Relaxed structures: P63/mmc InSe(0001) on P21/m V2O5(001)

3 cells of InSe(0001) on 2 of V2O5(001), with [01-10] along [010]; the film is strained by +3.5% and +1.8% in the plane and −1.7% along its normal. The learned potential PET-MAD placed the film on the substrate, for up to three pairs of terminations. DFT then relaxed up to 6 Å on each side of the interface, with the rest of the substrate held and the rest of the film rigid, and the same atoms of each slab alone.

The strained slab of P63/mmc InSe(0001) alone (18 In and 18 Se atoms), relaxed in r2SCAN+rVV10:
36
Lattice="-7.0981 0 0 -3.549 -6.2482 0 0 0 35.84" pbc="T T F"
Se -7.99 -4.304 6.999
Se -4.441 -2.222 6.999
Se -0.892 -0.139 6.999
In -3.271 -4.305 8.209
In -6.82 -2.222 8.209
In -3.271 -0.139 8.209
In -3.275 -4.303 11.008
In -6.824 -2.221 11.008
In -3.275 -0.138 11.008
Se -7.993 -4.303 12.213
Se -4.444 -2.22 12.213
Se -0.895 -0.138 12.213
Se -3.277 -4.302 15.311
Se -6.826 -2.219 15.311
Se -3.277 -0.136 15.311
In -7.996 -4.302 16.518
In -4.447 -2.22 16.518
In -0.898 -0.137 16.518
In -7.998 -4.301 19.316
In -4.449 -2.218 19.316
In -0.9 -0.136 19.316
Se -3.279 -4.302 20.527
Se -6.828 -2.219 20.527
Se -3.279 -0.137 20.527
Se -7.991 -4.304 23.625
Se -4.442 -2.222 23.625
Se -0.893 -0.139 23.625
In -3.272 -4.304 24.832
In -6.822 -2.221 24.832
In -3.273 -0.138 24.832
In -3.268 -4.307 27.633
In -6.817 -2.224 27.633
In -3.268 -0.141 27.633
Se -7.987 -4.308 28.841
Se -4.438 -2.225 28.841
Se -0.889 -0.143 28.841
